Relaxed point defects in TiNF (Pmmn)

Each is one defect in a periodic cell, named by the atoms that it adds and removes. Nearby atoms may have rearranged, and its site needn't be the most stable one. Unless it was free, the lattice is the bulk crystal's, which may come from another functional.

F in place of one Ti atom (F25N24Ti23, charge -5), loosely relaxed in r2SCAN+rVV10:
72
Lattice="0 7.8534 -5.6919 0 7.8534 5.6919 9.1469 0 -5.6919" pbc="T T T"
F 7.607 8.842 -8.831
F 6.812 6.704 -7.823
Ti 8.431 2.858 -6.5
Ti 5.294 6.893 -6.483
Ti 8.384 6.852 -6.545
Ti 5.298 10.774 -6.481
Ti 8.384 10.814 -6.543
N 2.42 8.837 -6.295
N 5.338 4.907 -6.184
N 8.354 4.908 -6.213
N 5.367 8.833 -6.213
N 8.392 8.833 -6.239
N 8.356 12.76 -6.214
N 0.766 6.807 -5.307
N 6.848 2.941 -5.196
N 3.825 6.876 -5.196
N 6.876 6.871 -5.218
N 3.826 10.798 -5.196
N 6.877 10.793 -5.214
Ti 3.799 4.911 -4.936
Ti 6.87 4.905 -4.934
Ti 6.847 8.833 -4.94
Ti 6.874 12.761 -4.933
Ti 7.022 0.98 -4.84
Ti 3.653 8.836 -4.843
F 0.755 8.818 -4.045
F 5.148 0.983 -3.558
F 2.28 4.879 -3.58
F 5.336 4.909 -3.582
F 8.396 4.937 -3.578
F 5.527 8.833 -3.555
F 8.428 8.835 -3.605
F 8.399 12.731 -3.579
F 5.339 12.761 -3.582
F 3.062 8.841 -3.144
F 0.762 2.907 -2.204
F 3.84 2.998 -2.153
F 0.765 6.762 -2.176
F 6.836 6.822 -2.154
F 6.832 10.849 -2.154
F 0.761 10.904 -2.18
F 3.839 14.678 -2.157
F 6.812 3.12 -2.13
F 3.863 6.705 -2.128
F 3.861 10.971 -2.132
Ti 2.284 10.814 -0.856
Ti 2.237 2.857 -0.807
Ti 2.286 6.854 -0.85
Ti 5.378 6.894 -0.787
Ti 8.435 6.96 -0.808
Ti 5.372 10.772 -0.79
Ti 2.237 14.811 -0.81
N 8.254 8.835 -0.602
N 2.32 4.911 -0.521
N 5.339 4.907 -0.49
N 2.283 8.836 -0.549
N 5.308 8.833 -0.523
N 2.321 12.762 -0.526
N 0.762 3.006 0.386
N 0.763 6.876 0.413
N 0.765 10.789 0.411
N 3.803 6.874 0.477
N 6.852 6.871 0.499
N 3.798 10.798 0.475
Ti 0.762 8.831 0.711
Ti 3.824 8.836 0.749
Ti 0.761 4.837 0.758
Ti 3.8 4.907 0.758
Ti 0.764 12.826 0.753
F 2.279 4.938 2.113
F 2.249 8.835 2.086
F 0.763 6.914 3.484

N in place of one F atom (F23N25Ti24, charge -2), loosely relaxed in r2SCAN+rVV10:
72
Lattice="0 7.8534 -5.6919 0 7.8534 5.6919 9.1469 0 -5.6919" pbc="T T T"
F 8.366 8.774 -9.229
F 6.876 6.855 -7.833
Ti 8.507 10.799 -6.753
Ti 8.348 2.948 -6.479
Ti 5.293 6.869 -6.487
Ti 8.342 6.886 -6.485
Ti 5.334 10.795 -6.472
N 5.366 4.905 -6.179
N 8.421 4.906 -6.158
N 2.308 8.841 -6.159
N 5.356 8.829 -6.182
N 8.396 8.829 -6.186
N 8.397 12.77 -6.187
N 6.901 2.944 -5.183
N 0.786 6.87 -5.194
N 3.836 6.866 -5.202
N 6.884 6.866 -5.205
N 3.825 10.8 -5.178
N 6.817 10.795 -5.156
Ti 6.813 0.969 -4.873
Ti 3.757 4.868 -4.892
Ti 6.815 4.922 -4.871
Ti 0.722 8.836 -4.857
Ti 3.783 8.833 -4.882
Ti 6.84 8.892 -4.889
Ti 6.837 12.702 -4.897
F 2.293 4.895 -3.553
F 8.395 12.751 -3.552
F 5.353 0.954 -3.537
F 5.353 4.934 -3.539
F 8.368 4.967 -3.536
F 2.331 8.777 -3.538
F 5.349 8.804 -3.543
F 8.399 8.845 -3.549
F 2.332 12.822 -3.537
F 5.35 12.792 -3.546
F 6.799 2.945 -2.164
N 0.765 10.799 -2.193
F 3.888 10.8 -2.163
F 0.777 2.948 -2.132
F 3.803 2.945 -2.123
F 0.775 6.854 -2.14
F 3.822 6.86 -2.142
F 6.873 6.888 -2.142
F 6.896 10.798 -2.129
F 3.824 14.74 -2.139
Ti 2.153 10.797 -1.042
Ti 2.258 2.946 -0.793
Ti 2.24 6.888 -0.795
Ti 5.29 6.872 -0.797
Ti 8.34 6.863 -0.795
Ti 5.292 10.796 -0.777
Ti 2.24 14.709 -0.793
N 2.307 4.906 -0.47
N 5.353 4.91 -0.494
N 2.315 8.829 -0.495
N 5.364 8.834 -0.488
N 8.42 8.84 -0.465
N 2.314 12.769 -0.497
N 0.791 2.947 0.503
N 0.788 6.875 0.498
N 3.835 6.882 0.489
N 6.88 6.873 0.485
N 0.786 10.799 0.459
N 3.898 10.8 0.537
Ti 0.725 4.907 0.837
Ti 3.782 4.915 0.807
Ti 0.717 8.881 0.784
Ti 3.756 8.878 0.803
Ti 0.717 12.712 0.785
F 2.292 8.848 2.141
F 0.774 6.894 3.553

N in place of one Ti atom (F24N25Ti23, charge +1), loosely relaxed in r2SCAN+rVV10:
72
Lattice="0 7.8534 -5.6919 0 7.8534 5.6919 9.1469 0 -5.6919" pbc="T T T"
F 8.101 8.873 -9.018
F 6.814 6.804 -7.83
Ti 8.266 3.082 -6.668
Ti 8.342 6.91 -6.561
Ti 5.267 6.914 -6.5
Ti 5.386 10.758 -6.494
Ti 8.408 10.772 -6.529
N 8.415 4.903 -6.207
N 8.356 12.713 -6.169
N 8.73 1.032 -6.074
N 5.318 4.904 -6.135
N 5.326 8.824 -6.143
N 8.381 8.806 -6.144
N 1.944 8.885 -6.076
N 6.91 2.923 -5.298
N 3.765 10.78 -5.302
N 0.765 6.716 -5.232
N 6.864 6.846 -5.216
N 3.741 6.925 -5.213
N 6.86 10.776 -5.193
Ti 3.827 4.888 -4.871
Ti 6.837 4.921 -4.861
Ti 6.835 8.811 -4.855
Ti 6.848 12.743 -4.875
Ti 6.981 0.994 -4.73
Ti 3.694 8.852 -4.729
F 8.4 4.863 -3.576
F 2.276 12.715 -3.579
F 5.379 0.977 -3.534
F 2.299 4.832 -3.509
F 5.364 4.904 -3.529
F 5.294 8.834 -3.533
F 8.381 8.837 -3.521
F 8.372 12.684 -3.51
F 5.312 12.757 -3.532
F 2.572 8.879 -3.325
F 0.761 2.925 -2.188
F 3.884 2.917 -2.228
F 0.767 10.798 -2.154
F 6.788 10.768 -2.226
F 6.842 2.991 -2.142
F 3.853 6.807 -2.14
F 0.759 6.861 -2.136
F 6.893 6.923 -2.135
F 3.834 10.848 -2.137
F 3.78 14.776 -2.135
Ti 2.406 3.08 -0.978
Ti 2.325 6.908 -0.87
Ti 8.466 6.759 -0.774
Ti 5.406 6.914 -0.812
Ti 2.271 10.769 -0.832
Ti 5.291 10.759 -0.797
Ti 2.21 14.613 -0.778
N 2.257 4.903 -0.516
N 2.291 8.806 -0.453
N 5.347 8.823 -0.451
N 2.316 12.715 -0.474
N 5.356 4.904 -0.447
N 0.763 1.551 -0.031
N 0.764 2.804 0.366
N 0.763 10.754 0.446
N 0.761 6.85 0.499
N 3.805 6.847 0.472
N 6.93 6.922 0.477
N 3.815 10.776 0.503
Ti 3.841 4.919 0.828
Ti 0.763 5.002 0.796
Ti 3.841 8.808 0.834
Ti 0.765 8.827 0.863
Ti 0.763 12.746 0.897
F 2.293 8.834 2.171
F 0.762 6.855 3.525

N in place of one Ti atom (F24N25Ti23, charge +3), loosely relaxed in r2SCAN+rVV10:
72
Lattice="0 7.8534 -5.6919 0 7.8534 5.6919 9.1469 0 -5.6919" pbc="T T T"
F 8.041 8.911 -8.963
F 6.875 6.808 -7.853
Ti 8.27 3.14 -6.658
Ti 8.358 6.947 -6.553
Ti 5.369 6.937 -6.523
Ti 5.338 10.744 -6.494
Ti 8.341 10.78 -6.508
N 8.407 4.918 -6.183
N 5.344 8.845 -6.161
N 5.302 4.915 -6.129
N 1.946 8.821 -6.126
N 8.399 8.832 -6.088
N 8.359 12.665 -5.975
N 8.772 0.829 -5.942
N 6.908 2.932 -5.298
N 3.771 6.964 -5.345
N 3.718 10.783 -5.312
N 6.87 6.858 -5.23
N 6.815 10.776 -5.164
Ti 3.817 5.026 -4.879
Ti 6.824 4.897 -4.842
Ti 6.812 8.838 -4.816
Ti 6.754 12.741 -4.814
Ti 6.997 0.992 -4.727
Ti 3.677 8.84 -4.746
F 8.389 4.87 -3.558
F 5.361 1.023 -3.541
F 2.332 4.826 -3.476
F 5.302 4.974 -3.539
F 5.264 8.799 -3.531
F 8.358 8.845 -3.477
F 5.246 12.729 -3.501
F 2.529 8.852 -3.371
F 8.246 12.682 -3.348
F 0.731 3.002 -2.268
F 3.938 14.718 -2.278
F 3.872 2.904 -2.234
F 0.748 6.836 -2.152
F 3.856 6.827 -2.153
F 6.776 10.747 -2.215
F 6.846 3.074 -2.108
F 6.982 6.785 -2.111
F 0.696 10.844 -2.101
F 3.751 10.91 -2.138
Ti 2.354 14.807 -1.132
Ti 2.376 3.128 -1.004
Ti 2.339 6.931 -0.895
Ti 8.468 6.65 -0.793
Ti 5.398 6.931 -0.805
Ti 2.231 10.708 -0.817
Ti 5.263 10.8 -0.831
N 2.23 4.924 -0.507
N 2.255 8.846 -0.479
N 5.326 4.924 -0.419
N 5.344 8.851 -0.448
N 2.015 13.008 -0.393
N 0.763 1.457 -0.058
N 1.186 14.062 0.19
N 0.747 2.741 0.263
N 3.795 6.89 0.443
N 3.734 10.857 0.441
N 0.77 6.865 0.51
N 6.953 6.91 0.466
N 0.774 10.738 0.557
Ti 3.807 4.927 0.817
Ti 3.869 8.864 0.829
Ti 0.754 5.064 0.855
Ti 0.732 8.807 0.934
Ti 0.636 12.492 1.215
F 2.254 4.919 2.142
F 2.319 8.76 2.2
F 0.695 6.915 3.433

N in place of one Ti atom (F24N25Ti23, charge -1), loosely relaxed in r2SCAN+rVV10:
72
Lattice="0 7.8534 -5.6919 0 7.8534 5.6919 9.1469 0 -5.6919" pbc="T T T"
F 8.053 8.828 -9.02
F 6.809 6.827 -7.816
Ti 8.42 3.24 -6.575
Ti 8.355 6.948 -6.551
Ti 5.28 6.894 -6.453
Ti 8.361 10.724 -6.547
Ti 5.285 10.776 -6.452
N 2.394 8.838 -6.265
N 8.339 5.006 -6.206
N 5.372 8.835 -6.151
N 8.362 8.835 -6.16
N 8.34 12.666 -6.204
N 5.371 4.898 -6.123
N 0.745 6.698 -5.316
N 6.97 2.883 -5.225
N 3.802 6.866 -5.18
N 6.873 6.876 -5.162
N 3.802 10.807 -5.187
N 6.872 10.794 -5.162
Ti 3.789 4.872 -4.88
Ti 6.8 4.953 -4.838
Ti 3.638 8.839 -4.804
Ti 6.772 8.835 -4.826
Ti 6.799 12.716 -4.838
Ti 6.755 0.984 -4.617
F 5.251 0.982 -3.465
F 2.285 4.874 -3.529
F 5.35 4.873 -3.514
F 8.418 4.959 -3.543
F 5.359 8.836 -3.501
F 8.418 8.836 -3.538
F 8.415 12.703 -3.542
F 2.287 12.791 -3.534
F 5.345 12.795 -3.518
F 2.537 8.838 -3.358
F 0.769 2.928 -2.198
F 0.752 6.842 -2.181
F 6.863 6.853 -2.155
F 0.753 10.819 -2.181
F 6.855 10.822 -2.157
F 3.845 2.995 -2.132
F 6.812 2.984 -2.123
F 3.881 6.823 -2.129
F 3.878 10.852 -2.128
F 3.839 14.679 -2.128
Ti 8.419 6.578 -0.873
Ti 2.272 6.865 -0.881
Ti 2.274 10.808 -0.875
Ti 2.269 2.901 -0.808
Ti 5.372 6.92 -0.779
Ti 5.366 10.752 -0.78
Ti 2.261 14.763 -0.79
N 8.52 8.835 -0.687
N 2.337 4.954 -0.487
N 2.305 8.835 -0.494
N 2.338 12.719 -0.482
N 5.374 4.919 -0.436
N 5.367 8.836 -0.425
N 0.166 1.016 0.146
N 0.749 3.116 0.364
N 0.768 6.905 0.406
N 0.768 10.763 0.407
N 3.842 6.886 0.488
N 6.97 6.932 0.469
N 3.84 10.784 0.49
Ti 0.785 4.935 0.845
Ti 3.788 4.945 0.801
Ti 0.731 8.832 0.819
Ti 3.726 8.832 0.781
Ti 0.785 12.737 0.849
F 2.267 8.836 2.139
F 0.77 6.89 3.501

Ti in place of one F atom (F23N24Ti25, charge +5), loosely relaxed in r2SCAN+rVV10:
72
Lattice="0 7.8534 -5.6919 0 7.8534 5.6919 9.1469 0 -5.6919" pbc="T T T"
F 8.62 9.289 -9.263
F 6.875 7.053 -7.807
F 6.847 10.8 -7.791
Ti 8.349 2.94 -6.672
Ti 5.335 6.873 -6.48
Ti 8.321 7.002 -6.498
Ti 5.257 10.798 -6.463
Ti 8.157 10.798 -6.447
N 8.363 4.987 -6.29
N 2.306 8.758 -6.289
N 5.353 4.914 -6.08
N 5.317 8.832 -6.082
N 8.468 8.946 -5.851
N 8.467 12.652 -5.857
N 6.953 2.945 -5.289
N 3.717 10.8 -5.293
N 3.799 6.85 -5.177
N 6.871 6.896 -5.179
Ti 0.76 8.781 -5.192
N 0.761 6.878 -5.099
N 6.743 10.799 -5.075
Ti 6.842 0.96 -4.886
Ti 6.844 4.935 -4.885
Ti 3.823 8.812 -4.885
Ti 3.835 4.882 -4.668
Ti 6.832 8.867 -4.67
Ti 6.832 12.733 -4.674
F 8.625 4.461 -3.572
F 2.071 9.283 -3.574
F 2.073 12.316 -3.576
F 5.446 0.976 -3.465
F 5.447 4.913 -3.466
F 5.225 8.833 -3.466
F 5.225 12.764 -3.471
F 2.358 4.979 -3.319
F 8.309 8.762 -3.318
Ti 0.779 10.801 -3.29
F 8.313 12.829 -3.323
F 0.76 2.943 -2.343
F 3.883 2.945 -2.214
F 6.784 10.799 -2.211
F 6.876 6.694 -2.113
F 0.762 7.108 -2.07
F 3.795 7.054 -2.112
F 3.817 10.8 -2.093
F 3.795 14.543 -2.115
N 0.765 10.8 -1.552
Ti 2.318 2.95 -0.983
Ti 8.32 6.745 -0.802
Ti 5.336 6.871 -0.787
Ti 2.348 6.997 -0.803
Ti 5.411 10.801 -0.767
Ti 2.35 14.604 -0.805
Ti 2.513 10.799 -0.743
N 2.305 4.988 -0.601
N 8.364 8.76 -0.597
N 5.319 4.913 -0.393
N 5.351 8.832 -0.388
N 2.203 8.949 -0.154
N 2.206 12.653 -0.159
N 0.763 2.947 0.287
Ti 0.756 4.966 0.495
N 6.872 6.848 0.515
N 3.798 6.896 0.514
N 0.761 6.867 0.593
N 3.93 10.8 0.624
Ti 3.822 4.934 0.802
Ti 3.833 8.864 1.024
Ti 0.76 8.57 1.171
Ti 0.761 13.025 1.162
F 2.36 8.757 2.377
F 0.762 6.641 3.624

Ti in place of one N atom (F24N23Ti25, charge +3), loosely relaxed in r2SCAN+rVV10:
72
Lattice="0 7.8534 -5.6919 0 7.8534 5.6919 9.1469 0 -5.6919" pbc="T T T"
F 8.418 8.857 -9.187
F 6.878 6.912 -7.886
F 6.923 10.799 -7.779
Ti 8.351 2.947 -6.653
Ti 5.341 6.919 -6.582
Ti 8.393 6.899 -6.569
Ti 5.394 10.8 -6.363
N 5.305 4.944 -6.223
N 8.43 4.885 -6.189
N 2.227 8.932 -6.198
Ti 8.421 10.799 -6.205
N 5.354 8.842 -6.132
N 8.411 8.83 -6.127
N 8.409 12.767 -6.126
N 3.774 6.906 -5.273
N 6.885 6.9 -5.251
N 3.79 10.799 -5.26
N 0.789 6.865 -5.231
N 6.929 2.945 -5.072
N 6.868 10.797 -5.07
Ti 6.798 4.981 -5.015
Ti 3.821 4.97 -4.894
Ti 0.817 8.679 -4.936
Ti 3.817 8.835 -4.861
Ti 6.868 8.774 -4.79
Ti 6.867 12.825 -4.785
F 5.367 0.953 -3.594
Ti 8.164 2.944 -3.596
F 5.365 4.937 -3.596
F 2.254 8.932 -3.565
F 2.253 12.664 -3.566
F 2.332 4.895 -3.533
F 8.416 4.885 -3.493
F 5.302 8.796 -3.518
F 8.412 8.809 -3.497
F 5.299 12.8 -3.518
F 8.412 12.788 -3.497
F 4.012 2.948 -2.212
F 3.813 6.814 -2.211
F 6.879 6.835 -2.195
F 0.757 6.916 -2.194
F 0.515 10.799 -2.184
F 3.816 14.785 -2.21
F 3.834 10.8 -2.115
F 6.811 10.799 -2.125
F 0.784 2.947 -2.038
Ti 2.52 2.945 -1.057
Ti 5.34 6.824 -0.895
Ti 8.391 6.847 -0.873
Ti 2.319 6.892 -0.905
Ti 2.318 14.705 -0.909
Ti 2.367 10.798 -0.772
Ti 5.33 10.797 -0.774
N 2.224 4.814 -0.505
N 2.271 8.816 -0.512
N 5.304 8.797 -0.531
N 8.431 8.86 -0.498
N 2.268 12.783 -0.514
N 5.356 4.902 -0.439
N 3.776 6.838 0.419
N 6.882 6.843 0.442
N 0.789 6.878 0.462
N 3.796 10.798 0.484
N 0.821 10.799 0.593
Ti 6.798 8.764 0.676
Ti 3.816 4.908 0.828
Ti 0.814 5.063 0.757
Ti 0.796 8.814 0.847
Ti 3.822 8.773 0.802
Ti 0.794 12.782 0.846
F 2.332 8.849 2.161
F 0.753 6.83 3.499

Ti in place of one N atom (F24N23Ti25, charge +5), loosely relaxed in r2SCAN+rVV10:
72
Lattice="0 7.8534 -5.6919 0 7.8534 5.6919 9.1469 0 -5.6919" pbc="T T T"
F 8.402 8.895 -9.184
F 6.89 6.924 -7.894
F 6.976 10.798 -7.752
Ti 8.343 2.945 -6.636
Ti 8.4 6.901 -6.587
Ti 5.315 6.97 -6.632
Ti 5.404 10.796 -6.397
N 5.346 4.907 -6.221
N 8.422 4.892 -6.161
N 2.237 8.939 -6.189
Ti 8.414 10.797 -6.203
N 5.362 8.836 -6.148
N 8.416 8.831 -6.087
N 8.413 12.764 -6.088
N 0.798 6.86 -5.256
N 3.801 6.896 -5.309
N 6.865 6.909 -5.271
N 3.818 10.798 -5.284
N 6.855 10.797 -5.064
N 6.989 2.945 -4.99
Ti 6.767 5.065 -4.992
Ti 3.808 4.967 -4.874
Ti 0.829 8.672 -4.931
Ti 3.794 8.837 -4.863
Ti 6.861 8.793 -4.758
Ti 6.859 12.802 -4.755
F 5.363 0.926 -3.582
Ti 8.203 2.946 -3.612
F 5.361 4.965 -3.587
F 2.262 8.906 -3.56
F 2.262 12.691 -3.56
F 2.35 4.879 -3.521
F 8.4 4.851 -3.491
F 5.291 8.807 -3.523
F 8.405 8.803 -3.47
F 5.29 12.789 -3.522
F 8.406 12.793 -3.472
F 4.028 2.948 -2.238
F 3.806 6.838 -2.24
F 6.891 6.822 -2.204
F 0.759 6.915 -2.208
F 3.791 10.799 -2.153
F 3.808 14.764 -2.241
F 0.556 10.8 -2.149
F 6.816 10.798 -2.091
F 0.776 2.946 -2.013
Ti 2.536 2.945 -1.096
Ti 5.317 6.771 -0.945
Ti 8.399 6.842 -0.891
Ti 2.316 6.932 -0.931
Ti 5.22 10.797 -0.867
Ti 2.313 14.669 -0.938
Ti 2.295 10.799 -0.775
N 2.237 4.806 -0.496
N 5.363 4.906 -0.457
N 2.287 8.82 -0.485
N 5.347 8.835 -0.526
N 8.421 8.851 -0.469
N 2.285 12.78 -0.492
N 3.805 6.848 0.384
N 6.864 6.833 0.422
N 0.798 6.886 0.438
N 3.806 10.799 0.448
N 0.828 10.8 0.595
Ti 6.767 8.676 0.702
Ti 3.795 4.904 0.827
Ti 0.829 5.075 0.761
Ti 3.81 8.778 0.825
Ti 0.774 8.805 0.898
Ti 0.774 12.794 0.89
F 2.352 8.868 2.178
F 0.754 6.833 3.482

Ti in place of one N atom (F24N23Ti25, charge +7), loosely relaxed in r2SCAN+rVV10:
72
Lattice="0 7.8534 -5.6919 0 7.8534 5.6919 9.1469 0 -5.6919" pbc="T T T"
F 8.342 8.886 -9.066
F 6.887 6.838 -7.932
F 7.027 10.801 -7.9
Ti 8.436 2.943 -6.985
Ti 8.392 7.121 -6.681
Ti 5.325 6.927 -6.646
Ti 5.455 10.799 -6.523
Ti 8.438 10.802 -6.444
N 5.385 8.828 -6.161
N 8.411 8.861 -6.187
N 8.412 12.74 -6.184
N 5.363 4.934 -6.141
N 2.194 8.957 -6.069
N 8.57 1.584 -5.705
N 8.576 4.296 -5.697
N 0.717 6.83 -5.309
N 3.794 6.908 -5.332
N 6.953 6.896 -5.319
N 3.89 10.798 -5.31
N 6.897 10.798 -5.204
Ti 3.754 4.97 -4.873
Ti 3.832 8.852 -4.858
N 6.525 2.945 -4.778
Ti 6.683 5.115 -4.811
Ti 6.833 8.828 -4.794
Ti 6.834 12.766 -4.79
Ti 0.867 8.529 -4.706
Ti 8.157 2.944 -4.059
F 5.271 0.78 -3.51
F 2.299 4.92 -3.523
F 5.272 5.116 -3.509
F 2.353 8.828 -3.468
F 5.342 8.802 -3.532
F 8.411 8.954 -3.5
F 8.414 12.645 -3.498
F 2.351 12.766 -3.461
F 5.342 12.792 -3.527
F 8.338 4.858 -3.374
F 3.973 2.949 -2.269
F 0.762 6.882 -2.259
F 0.614 10.8 -2.325
F 0.924 2.947 -2.187
F 3.8 6.849 -2.236
F 6.885 6.913 -2.233
F 3.799 14.749 -2.238
F 3.859 10.799 -2.142
F 6.754 10.803 -2.106
Ti 2.569 2.948 -1.028
Ti 8.389 6.628 -0.98
Ti 5.323 6.812 -0.947
Ti 2.323 6.872 -0.943
Ti 2.339 10.796 -0.905
Ti 2.322 14.718 -0.945
Ti 5.267 10.8 -0.7
N 5.384 4.913 -0.464
N 2.273 8.804 -0.494
N 2.274 12.792 -0.493
N 2.194 4.79 -0.371
N 5.361 8.81 -0.449
N 3.793 6.833 0.364
N 6.95 6.846 0.38
N 0.713 6.912 0.38
N 0.8 10.799 0.453
N 3.726 10.798 0.454
Ti 3.831 4.887 0.842
Ti 3.752 8.773 0.82
Ti 6.682 8.633 0.878
Ti 0.801 8.874 0.868
Ti 0.805 12.723 0.872
Ti 0.867 5.218 0.992
F 2.293 8.821 2.166
F 0.757 6.872 3.437

Ti in place of one N atom (F24N23Ti25, charge +4, atomic moments summing to 0.9 μB), loosely relaxed in r2SCAN+rVV10:
72
Lattice="0 7.8534 -5.6919 0 7.8534 5.6919 9.1469 0 -5.6919" pbc="T T T"
F 8.411 8.856 -9.199
F 6.881 6.918 -7.897
F 6.934 10.801 -7.768
Ti 8.329 2.945 -6.646
Ti 8.396 6.896 -6.585
Ti 5.33 6.95 -6.614
Ti 5.397 10.8 -6.383
N 5.32 4.933 -6.22
N 8.431 4.892 -6.179
N 2.235 8.932 -6.19
Ti 8.422 10.798 -6.209
N 5.352 8.841 -6.141
N 8.415 8.833 -6.106
N 8.412 12.764 -6.1
N 3.789 6.901 -5.29
N 6.869 6.9 -5.278
N 3.804 10.796 -5.266
N 0.796 6.861 -5.247
N 6.927 2.948 -5.084
N 6.857 10.798 -5.073
Ti 6.79 5.01 -5.002
Ti 3.818 4.976 -4.873
Ti 0.824 8.673 -4.931
Ti 3.806 8.836 -4.855
Ti 6.868 8.78 -4.779
Ti 6.865 12.816 -4.77
F 5.37 0.942 -3.588
Ti 8.185 2.946 -3.582
F 5.367 4.952 -3.59
F 2.26 8.918 -3.559
F 2.255 12.674 -3.559
F 2.343 4.888 -3.521
F 8.408 4.89 -3.505
F 5.299 8.795 -3.522
F 8.405 8.8 -3.488
F 5.295 12.799 -3.518
F 8.406 12.793 -3.485
F 4.015 2.948 -2.223
F 3.809 6.825 -2.222
F 6.88 6.829 -2.199
F 0.764 6.913 -2.201
F 0.536 10.8 -2.162
F 3.81 14.773 -2.228
F 3.821 10.798 -2.125
F 6.799 10.8 -2.124
F 0.777 2.945 -2.026
Ti 2.522 2.943 -1.077
Ti 5.329 6.798 -0.917
Ti 8.394 6.845 -0.887
Ti 2.318 6.912 -0.915
Ti 2.316 14.682 -0.926
Ti 2.345 10.798 -0.771
Ti 5.292 10.799 -0.808
N 2.235 4.809 -0.496
N 2.284 8.818 -0.493
N 5.32 8.812 -0.526
N 8.432 8.851 -0.485
N 2.282 12.779 -0.498
N 5.352 4.906 -0.443
N 3.79 6.842 0.408
N 6.869 6.846 0.421
N 0.794 6.883 0.448
N 3.805 10.799 0.471
N 0.823 10.799 0.596
Ti 6.793 8.739 0.689
Ti 3.805 4.9 0.839
Ti 0.821 5.071 0.761
Ti 3.82 8.769 0.823
Ti 0.791 8.811 0.875
Ti 0.79 12.788 0.874
F 2.344 8.858 2.174
F 0.758 6.832 3.491

Ti in place of one N atom (F24N23Ti25, charge +6, atomic moments summing to 0.7 μB), loosely relaxed in r2SCAN+rVV10:
72
Lattice="0 7.8534 -5.6919 0 7.8534 5.6919 9.1469 0 -5.6919" pbc="T T T"
F 8.392 8.897 -9.173
F 6.899 6.908 -7.903
F 6.97 10.797 -7.731
Ti 8.277 2.945 -6.728
Ti 8.394 6.944 -6.605
Ti 5.315 6.972 -6.642
Ti 5.403 10.798 -6.379
N 5.35 4.905 -6.232
N 2.225 8.954 -6.168
Ti 8.42 10.799 -6.184
N 8.458 4.833 -6.133
N 5.367 8.835 -6.138
N 8.421 8.826 -6.091
N 8.422 12.77 -6.09
N 0.797 6.842 -5.251
N 3.803 6.894 -5.321
N 6.881 6.904 -5.286
N 3.818 10.799 -5.281
N 7.009 2.946 -5.012
Ti 6.768 5.063 -5.002
N 6.862 10.798 -5.05
Ti 3.818 4.966 -4.876
Ti 0.826 8.621 -4.904
Ti 3.785 8.84 -4.857
Ti 6.848 8.787 -4.746
Ti 6.849 12.809 -4.746
F 5.379 0.937 -3.59
Ti 8.137 2.947 -3.569
F 5.38 4.953 -3.594
F 2.363 4.866 -3.511
F 8.391 4.851 -3.483
F 5.289 8.799 -3.516
F 8.406 8.819 -3.464
F 2.264 8.893 -3.545
F 2.264 12.705 -3.545
F 5.29 12.798 -3.516
F 8.408 12.776 -3.464
F 3.807 6.829 -2.252
F 4.049 2.947 -2.238
F 6.903 6.838 -2.213
F 0.76 6.909 -2.213
F 3.764 10.801 -2.174
F 6.793 10.801 -2.155
F 3.807 14.773 -2.249
F 0.546 10.8 -2.139
F 0.775 2.945 -1.998
Ti 2.553 2.946 -1.119
Ti 5.317 6.77 -0.955
Ti 8.396 6.798 -0.909
Ti 2.327 6.941 -0.947
Ti 5.179 10.799 -0.893
Ti 2.323 14.659 -0.949
Ti 2.275 10.797 -0.788
N 2.227 4.792 -0.476
N 2.284 8.82 -0.481
N 5.351 8.838 -0.537
N 2.283 12.779 -0.483
N 5.369 4.908 -0.447
N 8.456 8.909 -0.44
N 3.806 6.849 0.37
N 6.879 6.839 0.406
N 0.797 6.902 0.439
N 3.805 10.798 0.431
N 0.831 10.798 0.608
Ti 6.767 8.68 0.695
Ti 3.787 4.902 0.835
Ti 0.828 5.125 0.787
Ti 3.819 8.776 0.821
Ti 0.784 8.811 0.923
Ti 0.788 12.785 0.924
F 2.36 8.877 2.18
F 0.758 6.839 3.479
